Relaxed structures from a DFT study of an O vacancy near the interface of Al2O3 on cation-terminated In0.5Ga0.5As(001)

They can include metastable forms and reference structures, such as a clean host or a free molecule. Learned potentials proposed many of the starting structures, and made any amorphous part.

A periodic cell (Al58As48Ga28H2In28O97), relaxed in r2SCAN:
261
Lattice="11.849 0 0 0 11.7451 0 0.4268 0.5867 31.418" pbc="T T T"
In 0.433 0.13 0.055
O 7.916 10.64 0.096
Ga 2.589 3.297 0.218
In 11.373 6.578 0.315
In 6.169 0.115 0.432
In 5.928 6.206 0.449
Ga 9.003 9.34 0.841
Ga 2.902 9.21 0.89
As 7.666 1.921 1.566
As 10.109 4.687 1.587
As 4.175 4.741 1.688
As 1.62 1.708 1.841
As 1.507 7.516 1.839
As 7.527 7.656 1.899
As 10.537 10.843 1.907
As 4.419 10.704 1.986
In 5.948 3.274 3.065
In 11.808 3.302 3.074
Ga 8.962 0.465 3.185
Ga 8.883 6.077 3.245
Ga 2.967 6.157 3.313
In 0.06 9.166 3.333
Ga 2.986 0.402 3.388
In 5.951 9.121 3.404
As 4.433 1.86 4.717
As 10.278 1.894 4.706
As 1.585 4.661 4.686
As 7.488 4.676 4.703
As 10.261 7.624 4.679
As 7.634 10.656 4.679
As 4.296 7.658 4.773
As 1.671 10.601 4.8
Ga 8.936 9.131 6.146
In 6.004 0.332 6.168
In 11.861 0.366 6.155
Ga 3.003 3.265 6.168
Ga 8.899 3.272 6.188
In 5.949 6.187 6.185
In 11.885 6.185 6.157
Ga 2.996 9.141 6.261
As 1.648 1.793 7.638
As 10.286 4.726 7.643
As 7.565 7.674 7.627
As 10.296 10.595 7.622
As 7.576 1.79 7.672
As 4.358 4.716 7.65
As 1.623 7.647 7.665
As 4.402 10.611 7.659
Ga 3.015 0.324 9.101
Ga 8.947 0.303 9.108
In 5.971 3.263 9.124
In 11.892 3.252 9.11
Ga 3.006 6.18 9.104
Ga 8.939 6.204 9.09
In 5.976 9.124 9.127
In 11.872 9.129 9.112
As 4.38 1.781 10.578
As 10.32 1.756 10.586
As 1.635 4.74 10.572
As 7.59 4.744 10.571
As 4.391 7.612 10.576
As 10.308 7.629 10.588
As 1.636 10.597 10.558
As 7.594 10.577 10.583
In 6.027 0.343 12.033
Ga 3.006 3.268 12
Ga 8.968 3.269 12.013
Ga 2.982 9.079 11.971
Ga 8.937 9.08 12.039
In 11.911 0.293 12.084
In 6.018 6.19 12.087
In 11.912 6.184 12.093
As 4.381 10.535 13.357
As 7.617 1.846 13.494
As 1.641 1.852 13.488
As 4.393 4.687 13.49
As 10.297 10.516 13.507
As 10.343 4.671 13.553
As 7.637 7.622 13.587
As 1.651 7.68 13.554
Ga 3.062 0.301 14.743
Ga 8.982 0.329 14.894
Ga 3.04 6.154 14.933
In 5.973 9.174 14.9
In 5.955 3.226 15.005
In 11.924 3.248 15.109
Ga 9.004 6.093 15.067
In 11.795 9.023 15.07
As 1.609 10.722 16.207
As 4.505 1.484 16.32
As 7.465 10.785 16.31
As 4.494 7.587 16.377
As 10.375 1.605 16.497
As 7.637 4.562 16.526
As 1.773 4.731 16.488
As 10.38 7.453 16.682
Ga 2.9 9.074 17.405
Ga 8.765 9.128 17.493
Ga 3.085 2.924 17.611
In 6.412 6.465 17.786
In 0.435 0.498 18.017
Ga 8.888 2.845 17.997
O 1.54 8.011 18.153
In 6.101 0.407 18.272
In 0.501 6.2 18.305
O 7.383 8.18 18.38
O 1.649 2.128 18.572
O 7.888 1.495 18.907
O 4.36 3.335 18.929
H 9.646 3.743 19.011
O 2.831 10.029 19.092
O 8.778 10.163 19.126
O 3.417 6.031 19.511
O 4.354 0.699 19.579
Al 1.385 8.986 19.596
O 5.749 10.249 19.678
O 0.785 4.626 19.755
Al 4.62 4.838 19.775
O 6.107 5.834 19.782
Al 7.245 9.305 19.758
O 11.53 9.325 19.839
O 11.709 11.749 19.95
Al 1.199 2.955 20.06
Al 10.233 10.635 20.122
Al 4.07 10.787 20.14
O 11.839 6.955 20.472
Al 4.415 2.243 20.554
Al 8.069 1.458 20.724
O 11.512 2.492 20.791
O 6.322 2.183 20.868
Al 3.159 6.818 20.998
O 2.312 8.317 20.953
O 9.631 0.479 21.102
O 2.648 2.929 21.082
Al 0.53 5.509 21.24
O 7.246 8.204 21.185
Al 11.051 8.334 21.338
O 4.811 4.015 21.359
Al 6.252 6.706 21.354
O 9.635 9.546 21.426
O 8.619 3.081 21.477
Al 11.474 0.84 21.626
O 3.242 10.606 21.805
Al 10.348 3.275 21.916
Al 6.756 3.667 21.88
O 7.395 11.893 21.878
O 2.189 5.659 21.993
O 4.611 6.932 21.996
O 4.357 1.187 22.141
O 11.031 4.892 22.214
O 6.994 5.414 22.327
O 1.305 0.908 22.368
Al 3.132 4.071 22.433
O 9.943 7.374 22.465
Al 8.536 8.533 22.487
O 0.384 9.034 22.524
Al 2.202 9.238 22.48
Al 6.038 1.061 22.567
Al 9.027 11.449 22.778
Al 2.932 12.105 22.798
O 10.91 11.422 23.031
O 11.067 2.289 23.214
O 6.571 2.667 23.325
Al 10.358 6.005 23.468
O 1.659 3.733 23.599
O 2.92 8.081 23.649
O 4.217 4.746 23.691
O 8.576 9.933 23.668
Al 1.103 2.042 23.772
Al 3.851 6.546 23.801
O 7.633 7.643 23.81
Al 11.847 10.2 23.821
O 8.88 1.136 23.909
Al 7.392 5.929 24
O 1.826 10.309 24.082
O 9.036 5.116 24.193
O 2.86 1.289 24.332
O 6.217 12.163 24.331
O 11.814 6.331 24.442
Al 7.374 1.74 24.563
Al 1.245 5.075 24.74
Al 10.369 1.617 24.849
O 5.28 6.766 24.8
Al 8.197 8.894 25.085
Al 2.436 8.963 25.114
O 12.147 1.391 25.195
O 6.872 4.777 25.227
O 11.052 9.503 25.227
Al 5.095 4.71 25.258
O 2.693 5.898 25.284
O 6.376 9.487 25.39
O 9.494 7.51 25.541
O 10.293 3.296 25.746
Al 8.604 4.088 25.67
Al 11.443 7.73 25.706
Al 6.106 11.185 25.81
Al 3.755 1.471 25.859
Al 5.409 8.122 25.942
O 7.873 2.478 26.027
O 4.681 3.045 25.959
O 1.278 8.278 26.223
O 3.75 8.743 26.248
O 9.797 12.176 26.214
O 1.083 4.258 26.309
O 4.613 11.79 26.497
O 8.617 9.65 26.682
Al 10.316 10.452 26.686
Al 0.8 0.986 26.802
Al 2.663 5.068 27.043
O 4.607 5.34 26.973
O 12.139 11.116 27.044
O 2.444 1.466 27.091
Al 11.463 3.604 27.065
O 11.174 6.549 27.063
Al 9.411 6.62 27.058
O 8.791 4.989 27.218
O 6.579 7.452 27.152
O 6.988 11.998 27.158
Al 8.51 1.192 27.298
Al 2.613 8.057 27.614
Al 4.921 3.633 27.743
O 11.61 2.005 27.829
O 1.938 6.409 28.003
Al 7.642 8.818 28.026
O 3.159 3.77 28.213
Al 5.637 6.306 28.214
O 10.832 9.405 28.208
Al 5.454 12.044 28.324
O 4.964 2.047 28.448
O 8.872 2.57 28.443
O 4.178 7.535 28.431
O 6.047 9.73 28.4
O 6.366 4.583 28.533
Al 12.122 6.165 28.474
O 8.87 7.423 28.467
Al 12.233 10.358 28.606
Al 3.125 1.912 28.731
Al 8.111 4.121 28.651
O 11.75 4.445 28.659
O 1.978 9.482 28.71
O 9.286 11.968 28.757
O 3.739 11.86 29.109
Al 10.613 1.331 29.18
Al 5.178 8.603 29.402
Al 9.987 8.44 29.469
O 8.421 9.473 29.515
O 11.429 7.151 29.699
O 11.792 11.712 29.698
O 6.157 7.161 29.85
Al 3.02 10.469 29.778
Al 8.102 11.146 29.764
O 6.55 12.011 29.805
O 1.782 2.107 29.911
Al 0.633 3.472 29.987
O 10.947 2.566 30.512
O 4.188 9.384 30.605
H 4.166 3.35 30.731
O 1.441 4.635 31.02
Ga 9.374 3.818 31.051
O 10.423 8.8 31.192
O 2.146 10.809 31.26

A periodic cell (Al58As48Ga28H2In28O97), relaxed in r2SCAN:
261
Lattice="11.849 0 0 0 11.7451 0 0.4268 0.5867 31.418" pbc="T T T"
Ga 9.023 3.175 0.038
In 0.52 0.109 0.12
O 7.9 10.599 0.146
Ga 2.694 3.356 0.271
In 11.429 6.606 0.289
In 6.149 0.061 0.474
Ga 2.943 9.165 0.892
Ga 8.98 9.268 0.878
As 4.394 4.802 1.512
As 7.665 1.819 1.662
As 10.265 4.697 1.656
As 7.526 7.474 1.745
As 1.557 7.47 1.842
As 1.723 1.693 1.85
As 10.567 10.78 1.893
As 4.45 10.634 2.034
In 0.067 3.232 3.129
In 5.927 3.3 3.057
Ga 9.041 0.373 3.229
Ga 3.112 6.088 3.208
Ga 8.897 6.089 3.232
In 6.031 8.966 3.307
In 0.103 9.12 3.333
Ga 3.037 0.36 3.419
As 7.665 10.55 4.641
As 4.495 1.819 4.726
As 10.331 1.847 4.719
As 1.706 4.641 4.654
As 7.541 4.637 4.687
As 4.351 7.601 4.744
As 10.315 7.574 4.682
As 1.709 10.556 4.805
In 6.064 0.26 6.14
In 0.114 6.137 6.13
Ga 8.986 9.079 6.142
In 11.911 0.321 6.172
Ga 3.065 3.226 6.169
Ga 8.941 3.24 6.183
In 6 6.142 6.172
Ga 3.052 9.09 6.241
As 1.696 1.764 7.638
As 10.342 4.693 7.624
As 7.606 7.634 7.624
As 4.446 10.571 7.645
As 10.331 10.554 7.623
As 7.618 1.739 7.653
As 4.41 4.683 7.652
As 1.674 7.608 7.655
Ga 3.059 0.288 9.092
Ga 8.985 0.269 9.105
In 6.017 3.217 9.112
In 11.931 3.218 9.108
Ga 3.05 6.146 9.101
Ga 8.987 6.168 9.077
In 6.015 9.088 9.12
In 11.915 9.088 9.102
As 1.67 10.567 10.549
As 10.352 1.729 10.583
As 4.414 1.752 10.574
As 1.669 4.714 10.569
As 7.629 4.71 10.557
As 4.425 7.585 10.576
As 10.344 7.599 10.583
As 7.624 10.549 10.58
In 6.056 0.316 12.031
Ga 3.037 3.242 11.997
Ga 8.997 3.244 12.01
Ga 3.011 9.055 11.968
Ga 8.968 9.053 12.032
In 11.944 0.265 12.077
In 6.053 6.157 12.077
In 11.944 6.157 12.091
As 4.402 10.517 13.357
As 1.663 1.834 13.485
As 7.638 1.828 13.493
As 4.419 4.667 13.489
As 10.32 10.497 13.501
As 10.365 4.652 13.552
As 7.659 7.6 13.581
As 1.674 7.662 13.552
Ga 3.082 0.285 14.742
Ga 8.999 0.308 14.887
Ga 3.061 6.137 14.93
In 5.993 9.152 14.895
In 5.976 3.207 15.009
In 11.94 3.229 15.108
Ga 9.024 6.079 15.065
In 11.813 9.005 15.068
As 1.619 10.716 16.203
As 4.505 1.481 16.33
As 7.469 10.78 16.303
As 4.505 7.577 16.38
As 10.377 1.593 16.497
As 7.653 4.554 16.528
As 1.78 4.725 16.485
As 10.387 7.449 16.683
Ga 2.911 9.071 17.404
Ga 8.768 9.128 17.491
Ga 3.082 2.924 17.621
In 6.427 6.459 17.786
In 0.441 0.497 18.01
Ga 8.889 2.835 18.001
O 1.54 8.018 18.148
In 6.097 0.41 18.274
In 0.506 6.202 18.298
O 7.39 8.178 18.385
O 1.635 2.136 18.58
O 7.867 1.509 18.923
O 4.353 3.344 18.937
H 9.657 3.718 19.021
O 2.83 10.04 19.086
O 8.766 10.181 19.117
O 3.389 6.035 19.505
O 4.354 0.716 19.599
Al 1.375 9.001 19.584
O 5.746 10.264 19.671
O 0.752 4.637 19.759
Al 4.601 4.852 19.777
O 6.09 5.846 19.783
Al 7.24 9.314 19.752
O 11.523 9.351 19.829
O 11.69 11.775 19.946
Al 1.179 2.969 20.066
Al 10.216 10.657 20.116
Al 4.063 10.802 20.14
O 11.825 6.976 20.469
Al 4.404 2.262 20.569
Al 8.046 1.489 20.742
O 11.5 2.513 20.826
O 6.306 2.218 20.895
O 2.297 8.336 20.945
Al 3.129 6.828 20.989
O 9.61 0.506 21.107
O 2.629 2.942 21.083
Al 0.497 5.528 21.242
O 7.228 8.226 21.189
Al 6.231 6.729 21.348
Al 11.039 8.358 21.33
O 4.784 4.039 21.368
O 9.624 9.563 21.411
O 8.602 3.109 21.501
Al 11.465 0.849 21.617
O 3.227 10.633 21.799
Al 10.331 3.296 21.946
Al 6.744 3.702 21.904
O 7.38 11.939 21.915
O 2.16 5.674 21.991
O 4.584 6.944 21.98
O 4.338 1.218 22.172
O 10.999 4.922 22.227
O 6.959 5.454 22.349
O 1.283 0.935 22.386
Al 3.106 4.088 22.429
O 9.929 7.407 22.461
Al 8.527 8.569 22.488
O 0.373 9.063 22.518
Al 2.192 9.261 22.466
Al 6.019 1.1 22.603
Al 9.019 11.499 22.795
Al 2.909 12.121 22.817
O 10.902 11.455 23.021
O 11.043 2.343 23.266
O 6.559 2.706 23.355
Al 10.317 6.044 23.475
O 1.641 3.753 23.602
O 2.915 8.109 23.631
O 4.193 4.758 23.693
O 8.585 9.976 23.665
Al 1.068 2.069 23.789
Al 3.839 6.566 23.792
O 7.636 7.7 23.826
Al 11.841 10.234 23.812
O 8.875 1.166 23.95
Al 7.296 6.002 24.034
O 1.824 10.338 24.07
O 8.983 5.185 24.214
O 6.202 0.467 24.375
O 2.831 1.291 24.362
O 11.785 6.368 24.437
Al 7.368 1.778 24.594
Al 1.215 5.111 24.72
O 5.316 6.813 24.725
Al 10.344 1.678 24.906
Al 2.433 8.984 25.097
Al 8.204 8.951 25.089
O 12.123 1.447 25.235
Al 5.068 4.662 25.241
O 6.83 4.791 25.236
O 2.659 5.948 25.247
O 11.053 9.561 25.231
O 6.384 9.554 25.388
O 9.504 7.575 25.545
Al 8.578 4.146 25.665
Al 11.437 7.773 25.703
O 10.271 3.362 25.8
Al 3.726 1.465 25.886
Al 5.427 8.166 25.882
Al 6.114 11.235 25.858
O 4.65 3.038 25.969
O 7.871 2.531 26.05
O 1.274 8.322 26.218
O 3.759 8.75 26.217
O 9.777 0.498 26.286
O 1.065 4.303 26.303
O 4.61 11.812 26.547
O 8.618 9.7 26.691
Al 10.316 10.502 26.693
Al 0.778 1.034 26.836
O 4.552 5.37 26.908
Al 2.637 5.112 27.014
O 2.426 1.486 27.128
Al 11.467 3.65 27.1
O 11.162 6.57 27.056
Al 9.401 6.68 27.053
O 6.583 7.481 27.084
O 12.131 11.163 27.065
O 8.72 5.073 27.206
O 6.988 12.053 27.214
Al 8.492 1.287 27.386
Al 2.63 8.097 27.604
Al 4.846 3.669 27.738
O 11.575 2.045 27.873
O 1.938 6.455 27.981
Al 7.639 8.856 28.037
Al 5.588 6.373 28.144
O 3.108 3.813 28.208
O 10.848 9.438 28.202
O 4.178 7.575 28.435
O 6.062 9.721 28.442
Al 5.448 12.107 28.368
O 4.935 2.1 28.471
O 8.654 2.692 28.544
O 6.243 4.651 28.509
Al 12.129 6.203 28.457
O 8.872 7.461 28.48
Al 7.941 4.222 28.558
Al 0.41 10.374 28.608
O 11.775 4.487 28.691
O 2.004 9.515 28.699
Al 3.1 1.948 28.772
O 9.298 12.108 28.86
O 3.738 11.904 29.158
Al 10.719 1.316 29.283
Al 10.006 8.482 29.467
Al 5.218 8.579 29.458
O 8.47 9.538 29.493
O 11.447 7.183 29.685
O 11.844 11.706 29.745
O 6.206 7.13 29.755
Al 3.052 10.477 29.789
Al 8.122 11.192 29.807
O 6.552 12.035 29.839
O 1.726 2.121 29.919
Al 0.652 3.535 30.047
O 10.915 2.649 30.562
O 4.209 9.392 30.612
H 4.125 3.265 30.697
O 1.507 4.657 31.078
O 10.457 8.811 31.186
O 2.175 10.776 31.279
In 7.051 6.136 31.394

A periodic cell (Al58As48Ga28H2In28O97), relaxed in r2SCAN:
261
Lattice="11.849 0 0 0 11.7451 0 0.4268 0.5867 31.418" pbc="T T T"
In 6.576 5.584 0.016
In 0.512 0.107 0.114
O 7.9 10.597 0.142
Ga 2.68 3.344 0.265
In 11.422 6.594 0.291
In 6.151 0.063 0.472
Ga 2.937 9.163 0.89
Ga 8.982 9.269 0.873
As 4.378 4.784 1.527
As 7.669 1.823 1.653
As 10.25 4.687 1.65
As 1.553 7.468 1.839
As 7.529 7.482 1.759
As 1.714 1.689 1.85
As 10.565 10.779 1.894
As 4.446 10.635 2.028
In 0.057 3.235 3.123
In 5.932 3.285 3.06
Ga 9.034 0.376 3.224
Ga 3.102 6.09 3.213
Ga 8.9 6.081 3.234
In 6.021 8.973 3.312
In 0.1 9.117 3.332
Ga 3.034 0.358 3.416
As 7.663 10.551 4.641
As 4.49 1.815 4.727
As 10.327 1.846 4.718
As 1.699 4.637 4.654
As 7.537 4.635 4.688
As 4.347 7.6 4.746
As 10.313 7.573 4.683
As 1.706 10.555 4.804
In 6.06 0.258 6.142
In 0.111 6.135 6.131
Ga 8.983 9.078 6.142
In 11.906 0.32 6.17
Ga 3.061 3.224 6.169
Ga 8.938 3.237 6.184
In 5.997 6.141 6.173
Ga 3.047 9.09 6.242
As 1.692 1.761 7.637
As 10.339 4.691 7.625
As 7.603 7.633 7.624
As 4.443 10.569 7.646
As 10.328 10.553 7.622
As 7.615 1.738 7.654
As 4.405 4.681 7.652
As 1.67 7.607 7.656
Ga 3.056 0.286 9.092
Ga 8.982 0.267 9.105
In 6.013 3.216 9.112
In 11.928 3.217 9.107
Ga 3.047 6.145 9.101
Ga 8.983 6.167 9.077
In 6.012 9.086 9.121
In 11.912 9.087 9.102
As 1.667 10.566 10.549
As 10.349 1.727 10.583
As 4.411 1.75 10.574
As 1.666 4.712 10.569
As 7.626 4.709 10.558
As 4.422 7.583 10.576
As 10.34 7.597 10.583
As 7.621 10.547 10.58
In 6.053 0.314 12.031
Ga 3.034 3.24 11.996
Ga 8.995 3.241 12.01
Ga 3.009 9.053 11.967
Ga 8.965 9.051 12.032
In 11.942 0.263 12.077
In 6.05 6.154 12.077
In 11.941 6.155 12.091
As 4.4 10.515 13.357
As 1.661 1.831 13.485
As 7.636 1.826 13.492
As 4.417 4.665 13.489
As 10.318 10.495 13.501
As 10.363 4.65 13.552
As 7.657 7.598 13.581
As 1.671 7.659 13.552
Ga 3.079 0.283 14.742
Ga 8.996 0.305 14.887
Ga 3.058 6.134 14.929
In 5.99 9.15 14.895
In 5.973 3.205 15.009
In 11.937 3.226 15.107
Ga 9.021 6.076 15.064
In 11.811 9.003 15.067
As 1.617 10.713 16.203
As 4.504 1.478 16.329
As 7.467 10.777 16.303
As 4.503 7.573 16.379
As 10.375 1.59 16.497
As 7.651 4.551 16.528
As 1.778 4.722 16.485
As 10.385 7.446 16.682
Ga 2.908 9.066 17.403
Ga 8.766 9.125 17.491
Ga 3.08 2.921 17.62
In 6.425 6.456 17.786
In 0.438 0.493 18.011
Ga 8.888 2.833 18
O 1.537 8.013 18.148
In 6.095 0.406 18.274
In 0.502 6.199 18.298
O 7.388 8.175 18.384
O 1.634 2.133 18.578
O 7.867 1.505 18.922
O 4.352 3.34 18.936
H 9.656 3.716 19.019
O 2.828 10.035 19.085
O 8.765 10.176 19.117
O 3.389 6.03 19.505
O 4.351 0.711 19.597
Al 1.374 8.996 19.584
O 5.744 10.259 19.671
O 0.753 4.633 19.759
Al 4.601 4.847 19.776
O 6.09 5.841 19.783
Al 7.239 9.31 19.752
O 11.522 9.346 19.829
O 11.689 11.77 19.947
Al 1.178 2.965 20.064
Al 10.216 10.652 20.117
Al 4.061 10.797 20.139
O 11.822 6.971 20.468
Al 4.402 2.256 20.568
Al 8.045 1.484 20.74
O 11.499 2.509 20.822
O 6.304 2.211 20.893
O 2.296 8.33 20.944
Al 3.129 6.823 20.989
O 9.61 0.501 21.107
O 2.628 2.937 21.082
Al 0.496 5.523 21.242
O 7.227 8.221 21.189
Al 6.23 6.724 21.348
Al 11.037 8.353 21.33
O 4.784 4.034 21.366
O 9.622 9.559 21.411
O 8.6 3.105 21.498
Al 11.462 0.847 21.619
O 3.226 10.627 21.799
Al 10.33 3.292 21.943
Al 6.741 3.696 21.902
O 7.379 11.932 21.912
O 2.16 5.67 21.99
O 4.584 6.939 21.98
O 4.336 1.212 22.169
O 10.998 4.917 22.226
O 6.958 5.448 22.348
O 1.283 0.929 22.385
Al 3.105 4.083 22.428
O 9.927 7.402 22.461
Al 8.525 8.563 22.487
O 0.371 9.057 22.518
Al 2.19 9.255 22.466
Al 6.018 1.094 22.6
Al 9.017 11.493 22.793
Al 2.908 12.115 22.816
O 10.9 11.449 23.022
O 11.042 2.334 23.26
O 6.557 2.7 23.352
Al 10.316 6.038 23.475
O 1.64 3.748 23.601
O 2.914 8.103 23.631
O 4.192 4.753 23.692
O 8.582 9.97 23.664
Al 1.069 2.063 23.788
Al 3.838 6.561 23.791
O 7.634 7.694 23.825
Al 11.84 10.228 23.812
O 8.873 1.161 23.946
Al 7.295 5.996 24.033
O 1.823 10.333 24.07
O 8.982 5.178 24.214
O 6.2 0.461 24.372
O 2.83 1.287 24.36
O 11.785 6.362 24.436
Al 7.365 1.772 24.59
Al 1.214 5.106 24.72
O 5.313 6.807 24.727
Al 10.343 1.671 24.9
Al 8.202 8.945 25.088
Al 2.432 8.979 25.097
O 12.122 1.44 25.232
Al 5.066 4.658 25.241
O 6.829 4.785 25.236
O 2.659 5.941 25.248
O 11.051 9.554 25.23
O 6.381 9.547 25.387
O 9.502 7.568 25.544
Al 8.576 4.138 25.665
Al 11.435 7.767 25.702
O 10.27 3.355 25.794
Al 3.724 1.461 25.885
Al 5.425 8.16 25.884
Al 6.11 11.229 25.855
O 7.868 2.524 26.048
O 4.648 3.033 25.968
O 1.273 8.315 26.217
O 3.757 8.746 26.218
O 9.776 0.49 26.279
O 1.064 4.297 26.302
O 4.607 11.807 26.545
O 8.616 9.694 26.69
Al 10.314 10.495 26.692
Al 0.775 1.029 26.834
O 4.553 5.365 26.911
Al 2.636 5.106 27.015
O 2.423 1.482 27.126
Al 11.463 3.643 27.096
O 11.161 6.565 27.055
Al 9.4 6.672 27.051
O 6.581 7.475 27.087
O 12.128 11.157 27.064
O 8.723 5.064 27.207
O 6.985 12.046 27.21
Al 8.49 1.277 27.378
Al 2.627 8.091 27.603
Al 4.849 3.664 27.738
O 11.573 2.039 27.869
O 1.936 6.449 27.981
Al 7.638 8.849 28.035
Al 5.59 6.364 28.146
O 3.11 3.808 28.208
O 10.845 9.433 28.203
O 4.176 7.569 28.433
O 6.06 9.717 28.439
Al 5.446 12.101 28.365
O 4.934 2.093 28.47
O 8.667 2.68 28.536
O 6.25 4.642 28.509
Al 12.127 6.197 28.456
O 8.871 7.455 28.476
Al 7.951 4.212 28.566
Al 0.405 10.37 28.608
O 11.77 4.481 28.687
O 2 9.51 28.699
Al 3.098 1.943 28.769
O 9.293 12.093 28.851
O 3.735 11.899 29.155
Al 10.706 1.316 29.277
Al 10.003 8.474 29.466
Al 5.213 8.577 29.453
O 8.464 9.529 29.495
O 11.444 7.177 29.685
O 11.837 11.705 29.742
O 6.2 7.127 29.758
Al 3.047 10.474 29.787
Al 8.118 11.184 29.803
O 6.549 12.029 29.837
O 1.725 2.119 29.918
Al 0.643 3.528 30.044
O 10.909 2.644 30.557
O 4.205 9.388 30.609
H 4.125 3.267 30.696
O 1.497 4.652 31.074
O 10.453 8.804 31.186
O 2.17 10.775 31.276
Ga 9.42 3.78 31.412
